Relaxed crystal structures

Sr2ReN3 (C2/c), relaxed in r2SCAN:
{"group": "C2/c", "cell": {"a": 5.448, "b": 11.312, "c": 12.503, "beta": 95.62}, "sites": [["Sr", "8f", 0.219, 0.1997, 0.3565], ["Sr", "8f", 0.2353, 0.1111, 0.9241], ["Re", "8f", 0.2104, 0.4961, 0.8267], ["N", "4e", 0, 0.0019, 0.25], ["N", "4e", 0, 0.3746, 0.25], ["N", "8f", 0.2029, 0.3395, 0.8712], ["N", "8f", 0.2399, 0.4145, 0.4509]]}
